Relaxed structures: InP/In0.875Al0.125As0.3125P0.6875 on InP(001)

Each layer is strained to the substrate's lattice, and an alloy is one quasirandom cell.

A superlattice of the two layers (Al2As9In46P39), relaxed in r2SCAN:
96
Lattice="8.3226 0 0 0 8.3226 0 0 0 35.3419" pbc="T T T"
In 4.169 0.003 0.794
In 4.179 4.161 0.803
In 8.304 4.197 0.768
In 8.314 8.287 0.759
P 2.071 4.165 2.23
P 2.071 8.318 2.233
P 6.251 4.167 2.267
P 6.251 8.316 2.252
In 2.07 2.081 3.696
In 6.252 2.076 3.714
In 2.079 6.241 3.707
In 6.242 6.247 3.727
P 0.004 2.079 5.18
P 4.156 2.079 5.159
P 0.005 6.243 5.181
P 4.155 6.243 5.177
In 0.002 0 6.644
In 4.158 0.004 6.634
In 0.001 4.161 6.641
In 4.159 4.156 6.632
P 2.083 0.001 8.103
P 6.239 0.001 8.101
P 2.083 4.16 8.101
P 6.239 4.16 8.1
In 2.082 2.08 9.565
In 6.24 2.081 9.567
In 2.082 6.241 9.563
In 6.24 6.241 9.564
P 0.002 2.08 11.026
P 4.159 2.081 11.031
P 0.002 6.242 11.025
P 4.159 6.241 11.03
In 0.002 0 12.49
In 0.007 4.16 12.488
In 4.154 4.161 12.494
In 4.158 8.322 12.493
P 6.243 0 13.949
P 6.244 4.159 13.94
P 2.079 0 13.961
P 2.078 4.161 13.969
In 2.081 2.075 15.433
In 6.242 2.084 15.406
In 2.075 6.246 15.432
In 6.247 6.236 15.402
P 4.174 2.084 16.884
P 8.31 2.076 16.883
P 4.176 6.238 16.87
P 8.308 6.246 16.89
In 4.176 4.168 18.347
In 8.307 4.156 18.343
In 4.209 8.315 18.331
In 8.276 0.004 18.36
P 2.078 4.169 19.78
P 6.244 4.158 19.832
P 6.228 0.002 19.875
As 2.096 8.317 19.851
In 6.215 2.099 21.334
In 2.105 2.156 21.306
In 2.066 6.169 21.331
In 6.26 6.223 21.321
As 0.02 2.09 22.842
P 0.005 6.221 22.795
As 4.137 2.203 22.938
As 4.161 6.121 22.885
In 0.02 4.218 24.345
In 0.075 8.255 24.301
In 4.093 8.3 24.324
Al 4.142 4.189 24.389
P 6.146 4.174 25.673
As 6.25 0 25.766
P 2.176 4.272 25.773
P 2.079 8.211 25.871
In 2.098 2.104 27.181
In 6.224 2.158 27.211
Al 2.102 6.217 27.19
In 6.22 6.178 27.22
P 0.109 6.2 28.527
P 0.006 2.119 28.624
P 4.05 6.221 28.576
P 4.155 2.101 28.677
In 8.31 8.296 29.993
In 0.034 4.186 30.094
In 4.129 4.194 30.123
In 4.178 8.29 30.059
P 6.254 4.194 31.534
P 6.264 8.289 31.512
P 2.069 4.179 31.608
As 2.06 8.311 31.573
In 6.248 2.076 32.957
In 6.288 6.246 33.043
In 2.075 2.117 33.068
In 2.033 6.213 33.118
As 4.193 2.085 34.57
As 8.29 2.085 34.581
As 4.181 6.239 34.585
P 8.3 6.238 34.599
